Ti4CoPd (P4/mmm)

This crystal was derived from Ti4CoAg (P4/mmm; itself a constructed crystal) by replacing Ag by Pd.

Structure relaxed by PBEsol in the program VASP. Relaxed separately: the machine-learned potential MACE-MPA-0 and r2SCAN (VASP).

Computing times, on virtual CPUs of a shared Intel Xeon server
Method | k-points | One run
PBEsol (VASP) | 12×12×4 | not given
r2SCAN (VASP) | 12×12×4 | not given
MACE-MPA-0 | n/a | under 1 s on 1 CPU
PBEsol+DMFT (w2dynamics) | 16×16×6 | 9.5 min on 16 CPUs
One run is the wall time to compute the 6-atom cell from scratch, at fixed geometry with those k-points, plus any analysis of its bands, orbitals and charges, which differs between methods. DMFT's k-points and times are for primitive cells, which can have fewer atoms, and one run covers its bands and all the iterations of its loop.

The anisotropy is the energy with the spins across an axis, as a mean over such directions, less that with them along it. Here that axis is the crystal's main axis of symmetry. It is the spin-orbit part alone, with no dipolar or shape energy, for a perfectly ordered crystal at 0 K, from the magnetic force theorem on a finer k-mesh than the one listed (in the first method, 22×22×7). In tests on 17 metals, PBEsol gave the measured sign for 16, but came within a factor of two for only 10. Bulk Ti4CoPd was computed with parallel spins. At its relaxed geometry under PBEsol, the lower of two antiparallel starts ends within 15 meV per magnetic atom, so the true order is left open.

The crystal is tetragonal (P4/mmm). Its primitive cell in fractional coordinates:
a, b, c = 2.988, 2.988, 9.84 Å; α, β, γ = 90°, 90°, 90°
Ti 0 0 0.3275
Ti 0 0 0.6725
Ti 0.5 0.5 0.1483
Ti 0.5 0.5 0.8517
Co 0 0 0
Pd 0.5 0.5 0.5

At 0 K, MACE-MPA-0 finds no imaginary vibration in a supercell of 24 atoms.

Property | PBEsol | MACE-MPA-0 | r2SCAN
Formation energy (eV/atom) | −0.383 | −0.374 | −0.372
Spin moment per atom (μB) | 0.06 | n/a | 0.10
Volume per atom (Å³) | 14.64 | 15.25 | 15.18
Magnetocrystalline anisotropy (positive for an easy axis), in meV/atom | −0.002 | n/a | n/a

It has no band gap in PBEsol, and the states at the Fermi level are mainly Ti d and Co d. Dynamical mean-field theory (PBEsol+DMFT in w2dynamics; U = 7.3 eV and J = 0.88 eV on Co d; U = 5.1 eV and J = 0.7 eV on Pd d; U = 3.7 eV and J = 0.57 eV on Ti d) describes the paramagnet at 600 K. Such results depend on U and J. The paramagnet is a Fermi liquid. It has a mass enhancement of 1.3 and no large unscreened d moment.